Relaxed point defects in Ga12P9SbAs2 (Cm)

Each is one defect in a periodic cell, named by the atoms that it adds and removes. Nearby atoms may have rearranged, and its site needn't be the most stable one. Unless it was free, the lattice is the bulk crystal's, which may come from another functional.

Ga in place of one Sb atom (As16Ga97P72Sb7, charge -1, atomic moments summing to 0.6 μB), relaxed in r2SCAN+rVV10:
192
Lattice="-0.001 -7.7826 12.8545 -0.001 7.7826 12.8545 -20.2277 0 0.0016" pbc="T T T"
Ga -18.037 0.002 0.019
Ga -4.423 0.001 0.01
Ga -11.131 0.001 2.297
P -17.971 0 2.406
P -4.513 -0.001 2.386
Ga -15.76 0.001 3.108
Ga -18.961 -1.95 3.298
Ga -8.979 -0.008 3.262
Ga -18.96 1.95 3.297
Ga -12.529 -1.645 3.377
Ga -2.41 0.002 3.366
Ga -12.53 1.641 3.376
As -5.634 -1.944 5.586
As -15.746 0.003 5.579
As -5.634 1.944 5.584
P -19.105 -1.944 5.661
P -12.377 -1.922 5.708
P -8.995 0 5.656
P -2.257 0.001 5.704
P -19.103 1.947 5.661
P -12.376 1.921 5.709
Ga -11.231 -3.874 6.424
Ga -1.116 -1.945 6.434
Ga -1.115 1.946 6.433
Ga -11.232 3.874 6.424
Ga -18.018 -3.888 6.468
Ga -4.482 -3.886 6.467
Ga -14.584 -1.932 6.479
Ga -7.919 -1.93 6.468
Ga -18.017 0.002 6.465
Ga -11.218 0 6.469
Ga -4.481 0.001 6.465
Ga -14.582 1.936 6.479
Ga -7.919 1.931 6.465
Ga -18.017 3.892 6.467
Ga -4.483 3.887 6.466
P -17.977 -3.89 8.836
P -11.218 -3.887 8.806
P -4.505 -3.891 8.822
P -14.614 -1.942 8.835
P -7.868 -1.946 8.838
P -1.104 -1.944 8.813
P -17.977 0.001 8.835
P -11.216 0.001 8.845
P -4.506 0 8.82
P -14.613 1.945 8.835
P -7.868 1.947 8.836
P -1.103 1.947 8.813
P -17.977 3.893 8.835
P -11.217 3.891 8.806
P -4.505 3.891 8.821
Ga -15.728 -3.893 9.599
Ga -8.977 -3.892 9.633
Ga -2.26 -3.891 9.565
Ga -19.086 -1.945 9.628
Ga -12.365 -1.95 9.588
Ga -5.625 -1.946 9.599
Ga -15.731 0.002 9.606
Ga -8.97 0.002 9.637
Ga -2.261 0.001 9.566
Ga -19.085 1.946 9.628
Ga -5.625 1.946 9.599
Ga -12.364 1.953 9.587
Ga -15.728 3.895 9.599
Ga -8.977 3.892 9.633
Ga -2.26 3.892 9.565
P -12.361 -5.86 11.906
P -2.252 -3.889 11.926
P -2.252 0.002 11.928
P -2.251 3.893 11.926
P -12.36 5.864 11.908
P -19.097 -5.834 12.006
As -5.633 -5.837 12.048
As -15.736 -3.9 12.049
P -8.991 -3.905 12.012
P -12.354 -1.957 11.951
P -19.095 -1.943 12.008
P -8.98 0.001 12.014
P -19.095 1.948 12.008
As -5.63 1.949 12.05
P -12.355 1.961 11.951
As -15.736 3.904 12.05
P -8.99 3.907 12.012
P -19.098 5.839 12.006
As -5.633 5.838 12.048
As -5.631 -1.947 12.05
As -15.731 0.002 12.056
Ga -1.128 -5.835 12.637
Ga -1.127 -1.943 12.64
Ga -1.128 1.948 12.639
Ga -1.128 5.839 12.638
Ga -11.252 -3.927 12.659
Ga -11.239 0.003 12.651
Ga -11.251 3.931 12.658
Ga -7.941 -5.862 12.891
Ga -14.515 -5.844 12.866
Ga -18.036 -3.89 12.878
Ga -4.424 -3.894 12.867
Ga -14.53 -1.954 12.871
Ga -7.94 -1.957 12.878
Ga -18.036 0.002 12.88
Ga -4.427 0.001 12.866
Ga -14.531 1.958 12.871
Ga -7.94 1.959 12.878
Ga -18.037 3.895 12.879
Ga -4.423 3.896 12.867
Ga -14.515 5.849 12.866
Ga -7.942 5.864 12.889
P -14.635 -5.858 15.24
Sb -1.129 -5.832 15.227
P -4.522 -3.889 15.241
P -14.625 -1.962 15.245
Sb -1.115 -1.942 15.231
Sb -11.253 -0.002 15.24
P -4.537 -0.001 15.243
Sb -1.116 1.941 15.23
P -14.623 1.965 15.245
P -4.521 3.887 15.242
Sb -11.267 4.079 15.249
Sb -1.13 5.833 15.228
P -14.633 5.86 15.241
P -7.822 -5.873 15.271
Sb -11.27 -4.08 15.251
P -17.937 -3.895 15.264
P -7.856 -1.961 15.263
P -17.919 0.001 15.267
P -7.856 1.959 15.263
P -17.937 3.896 15.266
P -7.819 5.865 15.27
Ga -5.622 -5.842 15.976
Ga -15.717 -3.912 15.984
Ga -5.637 -1.954 15.978
Ga -15.698 0.001 15.984
Ga -5.637 1.951 15.978
Ga -15.718 3.914 15.985
Ga -5.62 5.838 15.977
Ga -8.85 -3.934 16.128
Ga -18.938 -1.944 16.149
Ga -8.847 -0.002 16.142
Ga -18.939 1.944 16.149
Ga -8.849 3.93 16.131
Ga -2.416 -3.885 16.22
Ga -12.497 -2.031 16.201
Ga -2.421 0 16.218
Ga -12.495 2.028 16.2
Ga -2.414 3.884 16.22
As -15.74 -3.902 18.443
As -5.636 -1.948 18.439
As -15.739 0.001 18.442
As -5.635 1.948 18.44
As -15.74 3.904 18.444
P -8.993 -3.902 18.501
P -12.369 -1.957 18.543
P -19.103 -1.945 18.513
P -8.987 0 18.506
P -19.103 1.949 18.512
P -12.368 1.958 18.543
P -8.991 3.902 18.504
P -2.26 -3.891 18.558
P -2.26 0 18.556
P -2.26 3.891 18.558
Ga -14.587 -1.952 19.316
Ga -7.92 -1.956 19.317
Ga -1.118 -1.946 19.287
Ga -18.02 0.002 19.319
Ga -11.232 0 19.273
Ga -4.484 0 19.32
Ga -1.117 1.946 19.287
Ga -14.587 1.954 19.316
Ga -7.919 1.955 19.319
P -11.218 0.001 21.648
P -14.618 -1.943 21.668
P -7.871 -1.946 21.684
P -1.104 -1.944 21.667
P -17.979 0.001 21.686
P -4.507 0 21.674
P -14.618 1.946 21.667
P -7.87 1.946 21.685
P -1.103 1.946 21.667
Ga -12.37 -1.942 22.418
Ga -15.731 0.001 22.449
Ga -2.261 0.001 22.419
Ga -12.369 1.945 22.416
Ga -19.086 -1.944 22.482
Ga -5.627 -1.946 22.454
Ga -8.978 0 22.49
Ga -19.086 1.946 22.482
Ga -5.626 1.946 22.454
P -2.252 0.002 24.78
As -15.739 0.002 24.896
P -9.016 0.002 24.851
Ga -11.258 0.004 25.639

Ga in place of one As atom (As15Ga97P72Sb8, charge -2), relaxed in r2SCAN+rVV10:
192
Lattice="-0.001 -7.7826 12.8545 -0.001 7.7826 12.8545 -20.2277 0 0.0016" pbc="T T T"
Ga -18.041 -0.001 0.013
Ga -4.407 -0.002 0.013
P -17.943 -0.003 2.402
Sb -11.239 0.001 2.362
P -4.518 -0.004 2.39
Ga -15.726 -0.002 3.132
Ga -18.937 -1.963 3.284
Ga -8.846 0 3.296
Ga -18.936 1.956 3.286
Ga -12.525 -1.95 3.353
Ga -2.401 -0.004 3.362
Ga -12.525 1.952 3.352
P -19.107 -1.957 5.646
As -5.63 -1.945 5.594
As -15.74 0 5.586
As -5.63 1.941 5.593
P -19.107 1.951 5.647
P -12.366 -1.947 5.687
P -8.995 0 5.66
P -2.255 -0.002 5.701
P -12.366 1.949 5.687
Ga -11.234 -3.888 6.443
Ga -1.113 -1.951 6.434
Ga -11.242 0.001 6.437
Ga -1.112 1.946 6.436
Ga -11.234 3.891 6.443
Ga -18.02 -3.89 6.486
Ga -4.476 -3.893 6.47
Ga -14.588 -1.961 6.464
Ga -7.911 -1.942 6.473
Ga -18.036 -0.003 6.457
Ga -4.47 -0.002 6.473
Ga -7.911 1.943 6.473
Ga -14.587 1.961 6.465
Ga -18.019 3.883 6.486
Ga -4.476 3.89 6.47
P -17.971 -3.878 8.848
P -11.216 -3.883 8.817
P -4.506 -3.896 8.822
P -1.101 -1.951 8.811
P -14.617 -1.941 8.788
P -7.869 -1.944 8.84
P -17.972 -0.004 8.795
P -11.229 -0.001 8.813
P -4.506 -0.003 8.826
P -14.616 1.933 8.788
P -7.867 1.942 8.84
P -1.1 1.94 8.812
P -17.97 3.871 8.847
P -11.217 3.885 8.818
P -4.506 3.891 8.823
Ga -19.073 -5.828 9.629
Ga -15.715 -3.872 9.614
Ga -8.979 -3.892 9.63
Ga -2.257 -3.892 9.565
Ga -19.073 -1.922 9.642
Ga -12.395 -1.945 9.582
Ga -5.624 -1.949 9.6
Ga -8.993 0 9.63
Ga -2.253 -0.006 9.566
Ga -19.071 1.915 9.644
Ga -12.393 1.945 9.58
Ga -5.622 1.944 9.599
Ga -15.713 3.864 9.613
Ga -8.979 3.891 9.63
Ga -2.256 3.88 9.567
Ga -19.072 5.82 9.631
Ga -15.733 -0.007 9.672
P -12.372 -5.828 11.931
P -2.275 -3.904 11.924
P -12.36 -1.967 11.934
P -2.254 -0.002 11.928
P -12.361 1.97 11.934
P -2.277 3.899 11.925
P -12.372 5.831 11.929
P -19.095 -5.83 12.006
P -8.964 -3.9 12.007
P -19.134 -1.932 12.013
Ga -15.761 0.003 12.033
P -8.993 0.003 12.009
P -19.135 1.929 12.014
P -8.966 3.9 12.007
P -19.094 5.827 12.007
As -5.63 -5.851 12.05
As -15.716 -3.876 12.06
As -5.627 -1.948 12.051
As -5.626 1.944 12.05
As -15.716 3.878 12.059
As -5.633 5.848 12.051
Ga -1.123 -5.834 12.632
Ga -11.23 -3.882 12.623
Ga -1.138 -1.964 12.629
Ga -11.272 0.002 12.621
Ga -1.139 1.961 12.629
Ga -11.231 3.886 12.624
Ga -1.123 5.83 12.631
Ga -18.031 -3.863 12.85
Ga -18.031 3.859 12.85
Ga -14.561 -5.826 12.854
Ga -7.93 -5.844 12.877
Ga -4.431 -3.902 12.866
Ga -7.934 -1.941 12.874
Ga -14.568 -1.848 12.852
Ga -17.97 -0.002 12.859
Ga -4.416 -0.002 12.864
Ga -14.567 1.853 12.85
Ga -7.932 1.944 12.875
Ga -4.433 3.9 12.866
Ga -14.56 5.828 12.854
Ga -7.933 5.846 12.877
P -14.641 -5.837 15.236
Sb -1.119 -5.835 15.225
P -17.938 -3.885 15.25
Sb -11.239 -3.88 15.218
P -4.527 -3.897 15.244
Sb -1.115 -1.949 15.226
Sb -11.255 0 15.225
P -4.526 -0.004 15.243
Sb -1.114 1.942 15.227
P -14.621 1.959 15.25
P -17.939 3.878 15.249
Sb -11.238 3.882 15.22
P -4.527 3.89 15.243
P -14.64 5.834 15.235
Sb -1.12 5.827 15.223
P -7.831 -5.838 15.264
P -14.621 -1.96 15.252
P -7.837 -1.946 15.264
P -17.96 -0.005 15.278
P -7.836 1.946 15.265
P -7.831 5.838 15.264
Ga -5.621 -5.843 15.986
Ga -15.724 -3.879 15.982
Ga -5.625 -1.95 15.981
Ga -15.728 -0.001 15.952
Ga -5.623 1.941 15.982
Ga -15.725 3.876 15.982
Ga -5.621 5.835 15.987
Ga -8.861 -0.001 16.146
Ga -8.85 -3.894 16.153
Ga -2.41 -3.886 16.218
Ga -18.936 -1.941 16.163
Ga -12.538 -1.948 16.24
Ga -2.407 -0.003 16.215
Ga -18.934 1.931 16.163
Ga -12.539 1.949 16.24
Ga -8.849 3.893 16.153
Ga -2.409 3.879 16.218
As -15.752 -3.888 18.438
As -5.629 -1.946 18.443
As -15.746 0 18.43
As -5.63 1.941 18.443
As -15.752 3.887 18.438
P -8.99 -3.892 18.519
P -19.102 -1.954 18.527
P -8.996 0 18.516
P -19.101 1.947 18.526
P -8.99 3.893 18.519
P -2.261 -3.89 18.558
P -12.372 -1.947 18.575
P -2.252 -0.002 18.556
P -12.372 1.948 18.575
P -2.261 3.885 18.558
Ga -14.603 -1.942 19.33
Ga -7.911 -1.944 19.322
Ga -1.109 -1.949 19.296
Ga -18.016 -0.003 19.331
Ga -11.238 0.001 19.301
Ga -4.47 -0.002 19.323
Ga -14.602 1.942 19.331
Ga -7.911 1.944 19.323
Ga -1.108 1.943 19.295
P -14.621 -1.953 21.682
P -1.103 -1.953 21.674
P -7.868 -1.945 21.69
P -17.981 -0.005 21.7
P -11.22 0.001 21.677
P -4.503 -0.004 21.676
P -14.62 1.947 21.683
P -7.867 1.944 21.69
P -1.104 1.942 21.674
Ga -12.376 -1.951 22.423
Ga -2.254 -0.007 22.423
Ga -12.375 1.953 22.425
Ga -5.624 -1.946 22.453
Ga -15.728 -0.003 22.456
Ga -8.98 0 22.484
Ga -5.623 1.941 22.453
P -2.244 -0.002 24.782
As -15.739 0 24.901
P -8.996 0.002 24.861
Ga -11.262 0.002 25.479

Ga in place of one P atom (As16Ga97P71Sb8, charge -2), relaxed in r2SCAN+rVV10:
192
Lattice="-0.001 -7.7826 12.8545 -0.001 7.7826 12.8545 -20.2277 0 0.0016" pbc="T T T"
Ga -18.036 0 0.021
Ga -4.43 0.002 0.006
P -17.941 0.001 2.41
Sb -11.234 0 2.379
P -4.527 0.003 2.383
Ga -15.722 -0.002 3.133
Ga -12.536 -1.962 3.347
Ga -18.949 -1.944 3.3
Ga -8.807 0.002 3.269
Ga -18.949 1.945 3.301
Ga -12.536 1.961 3.347
Ga -2.418 0.003 3.366
As -5.634 -1.942 5.586
As -15.728 0 5.593
P -8.986 0.003 5.603
As -5.633 1.949 5.586
P -19.099 -1.943 5.664
P -12.376 -1.941 5.657
P -2.256 0.002 5.702
P -19.099 1.944 5.664
P -12.376 1.944 5.657
Ga -1.112 -1.942 6.435
Ga -11.223 0.002 6.446
Ga -1.112 1.946 6.434
Ga -18.017 -3.892 6.469
Ga -11.248 -3.866 6.452
Ga -4.475 -3.883 6.466
Ga -14.565 -1.944 6.488
Ga -7.92 -1.916 6.483
Ga -18.002 0.001 6.473
Ga -4.479 0.004 6.467
Ga -14.565 1.944 6.489
Ga -7.919 1.922 6.482
Ga -18.017 3.893 6.469
Ga -11.247 3.87 6.451
Ga -4.475 3.891 6.466
P -18.006 -3.905 8.835
P -11.241 -3.908 8.823
P -4.476 -3.903 8.817
P -14.639 -1.977 8.835
P -7.822 -1.938 8.844
P -1.103 -1.944 8.814
P -17.972 0 8.841
Ga -11.203 -0.002 8.802
P -4.5 0.002 8.822
P -7.821 1.944 8.843
P -1.102 1.947 8.813
P -14.637 1.975 8.835
P -18.005 3.905 8.835
P -11.24 3.908 8.824
P -4.475 3.908 8.817
Ga -15.756 -3.891 9.585
Ga -8.989 -3.862 9.603
Ga -2.245 -3.899 9.564
Ga -5.605 -1.966 9.584
Ga -19.084 -1.943 9.626
Ga -12.367 -1.915 9.556
Ga -15.705 0 9.585
Ga -8.991 0.003 9.628
Ga -2.262 0.002 9.56
Ga -19.084 1.944 9.625
Ga -12.364 1.913 9.556
Ga -5.604 1.97 9.583
Ga -15.755 3.888 9.585
Ga -8.987 3.868 9.603
Ga -2.244 3.903 9.564
P -12.365 -5.836 11.919
P -2.249 -3.889 11.926
P -12.389 -1.962 11.937
P -2.252 0.002 11.923
P -12.389 1.964 11.937
P -2.249 3.894 11.926
P -12.365 5.838 11.919
P -19.102 -5.838 12.009
As -5.627 -5.83 12.041
As -15.745 -3.887 12.041
P -8.989 -3.873 11.991
P -19.096 -1.945 12.006
As -5.627 -1.943 12.042
As -15.729 0 12.048
P -8.957 0.003 12.028
P -19.096 1.946 12.006
As -5.626 1.949 12.042
As -15.745 3.887 12.04
P -8.989 3.878 11.99
P -19.102 5.84 12.009
As -5.628 5.835 12.04
Ga -1.131 -5.835 12.639
Ga -11.251 -3.88 12.635
Ga -1.126 -1.941 12.633
Ga -11.246 0.002 12.595
Ga -1.126 1.947 12.633
Ga -11.251 3.882 12.635
Ga -1.131 5.842 12.639
Ga -14.537 -5.834 12.85
Ga -7.942 -5.819 12.855
Ga -18.038 -3.892 12.876
Ga -4.424 -3.882 12.864
Ga -14.528 -1.951 12.885
Ga -7.935 -1.933 12.893
Ga -18.028 0.001 12.872
Ga -4.426 0.003 12.861
Ga -7.934 1.939 12.893
Ga -14.528 1.95 12.884
Ga -18.038 3.894 12.876
Ga -4.423 3.888 12.864
Ga -14.537 5.834 12.85
Ga -7.942 5.824 12.855
P -14.647 -5.836 15.221
P -7.827 -5.823 15.237
Sb -1.123 -5.836 15.229
Sb -11.23 -3.89 15.218
P -4.52 -3.888 15.241
Sb -1.123 -1.939 15.224
Sb -11.246 0 15.204
P -4.529 0.003 15.24
Sb -1.123 1.945 15.224
Sb -11.23 3.891 15.219
P -4.52 3.893 15.241
P -14.647 5.834 15.221
P -7.827 5.828 15.236
Sb -1.123 5.843 15.228
P -17.95 -3.89 15.264
P -7.834 -1.953 15.279
P -14.644 -1.95 15.258
P -17.944 0.001 15.263
P -14.644 1.947 15.258
P -7.834 1.957 15.28
P -17.949 3.891 15.264
Ga -5.624 -5.832 15.981
Ga -15.734 -3.897 15.991
Ga -5.623 -1.945 15.986
Ga -15.731 -0.002 15.996
Ga -5.624 1.95 15.986
Ga -15.734 3.894 15.991
Ga -5.624 5.837 15.981
Ga -8.852 0.002 16.149
Ga -8.844 -3.898 16.167
Ga -2.411 -3.887 16.218
Ga -18.952 -1.943 16.152
Ga -12.52 -1.946 16.219
Ga -2.42 0.003 16.217
Ga -18.952 1.944 16.152
Ga -12.52 1.946 16.219
Ga -8.844 3.903 16.168
Ga -2.41 3.893 16.217
As -15.741 -3.902 18.448
As -5.633 -1.945 18.445
As -5.634 1.952 18.446
As -15.741 3.901 18.448
P -8.995 -3.901 18.527
P -19.104 -1.944 18.515
As -15.74 0 18.453
P -8.993 0.003 18.514
P -19.105 1.946 18.514
P -8.996 3.907 18.528
P -2.254 -3.889 18.554
P -12.366 -1.951 18.555
P -2.264 0.003 18.555
P -12.366 1.953 18.555
P -2.254 3.895 18.554
Ga -14.584 -1.953 19.325
Ga -7.92 -1.949 19.327
Ga -1.117 -1.941 19.286
Ga -18.019 0.001 19.324
Ga -11.238 0.002 19.291
Ga -4.485 0.004 19.323
Ga -1.118 1.946 19.286
Ga -14.584 1.952 19.325
Ga -7.922 1.956 19.328
P -14.617 -1.951 21.678
P -7.871 -1.949 21.693
P -1.106 -1.932 21.665
P -17.98 0 21.69
P -11.221 0 21.666
P -4.511 0.003 21.676
P -14.618 1.948 21.678
P -1.106 1.935 21.665
P -7.871 1.955 21.694
Ga -12.354 -1.942 22.41
Ga -5.625 -1.947 22.443
Ga -15.725 -0.002 22.436
Ga -2.271 0.002 22.42
Ga -12.355 1.941 22.409
Ga -5.626 1.952 22.444
Ga -19.098 -1.937 22.483
Ga -8.978 0.002 22.476
Ga -19.098 1.937 22.484
P -2.258 0.003 24.78
As -15.742 0 24.887
P -8.992 0.002 24.856
Ga -11.255 0.001 25.506
